Relaxed structures: FrAlGe

In FrAlGe, one Ge atom in 8 was replaced by Si or As. All runs used one cell of 24 atoms, in which the atoms and the lattice relaxed.

FrAlGe (P4/nmm), relaxed in PBEsol (VASP):
{"group": "P4/nmm", "origin": 2, "cell": {"a": 4.332, "c": 9.742}, "sites": [["Al", "2a", 0.25, 0.75, 0], ["Fr", "2c", 0.25, 0.25, 0.3375], ["Ge", "2c", 0.25, 0.25, 0.8456]]}

Si substituting for Ge in FrAlGe (P4/nmm), 1 in 8, relaxed in r2SCAN (VASP):
{"group": "I4mm", "cell": {"a": 8.672, "c": 20.268}, "sites": [["Al", "8d", 0, 0.2484, 0.4997], ["Al", "8d", 0, 0.2501, 0.9999], ["Fr", "2a", 0, 0, 0.1671], ["Fr", "2a", 0, 0, 0.6675], ["Fr", "4b", 0, 0.5, 0.1672], ["Fr", "8c", 0.249, 0.249, 0.3328], ["Ge", "2a", 0, 0, 0.9262], ["Ge", "4b", 0, 0.5, 0.4264], ["Ge", "8c", 0.2499, 0.2499, 0.0733], ["Si", "2a", 0, 0, 0.4294]]}

Si substituting for Ge in FrAlGe (P4/nmm), 1 in 8, relaxed in PBEsol (VASP):
{"group": "I4mm", "cell": {"a": 8.649, "c": 19.493}, "sites": [["Al", "8d", 0, 0.2484, 0.4996], ["Al", "8d", 0, 0.2501, 0.9999], ["Fr", "2a", 0, 0, 0.1686], ["Fr", "2a", 0, 0, 0.669], ["Fr", "4b", 0, 0.5, 0.1687], ["Fr", "8c", 0.2491, 0.2491, 0.3313], ["Ge", "2a", 0, 0, 0.9225], ["Ge", "4b", 0, 0.5, 0.4227], ["Ge", "8c", 0.25, 0.25, 0.0771], ["Si", "2a", 0, 0, 0.4256]]}

As substituting for Ge in FrAlGe (P4/nmm), 1 in 8, relaxed in r2SCAN (VASP):
{"group": "I4mm", "cell": {"a": 8.758, "c": 19.823}, "sites": [["Al", "8d", 0, 0.2482, 0.9982], ["Al", "8d", 0, 0.2572, 0.5022], ["As", "2a", 0, 0, 0.4318], ["Fr", "2a", 0, 0, 0.1659], ["Fr", "2a", 0, 0, 0.6686], ["Fr", "4b", 0, 0.5, 0.169], ["Fr", "8c", 0.248, 0.248, 0.3322], ["Ge", "2a", 0, 0, 0.9232], ["Ge", "4b", 0, 0.5, 0.4252], ["Ge", "8c", 0.2499, 0.2499, 0.0729]]}

As substituting for Ge in FrAlGe (P4/nmm), 1 in 8, relaxed in PBEsol (VASP):
{"group": "I4mm", "cell": {"a": 8.728, "c": 19.051}, "sites": [["Al", "8d", 0, 0.248, 0.998], ["Al", "8d", 0, 0.2572, 0.5024], ["As", "2a", 0, 0, 0.4285], ["Fr", "2a", 0, 0, 0.1678], ["Fr", "2a", 0, 0, 0.6699], ["Fr", "4b", 0, 0.5, 0.1708], ["Fr", "8c", 0.2477, 0.2477, 0.3304], ["Ge", "2a", 0, 0, 0.9189], ["Ge", "4b", 0, 0.5, 0.4213], ["Ge", "8c", 0.2496, 0.2496, 0.0769]]}
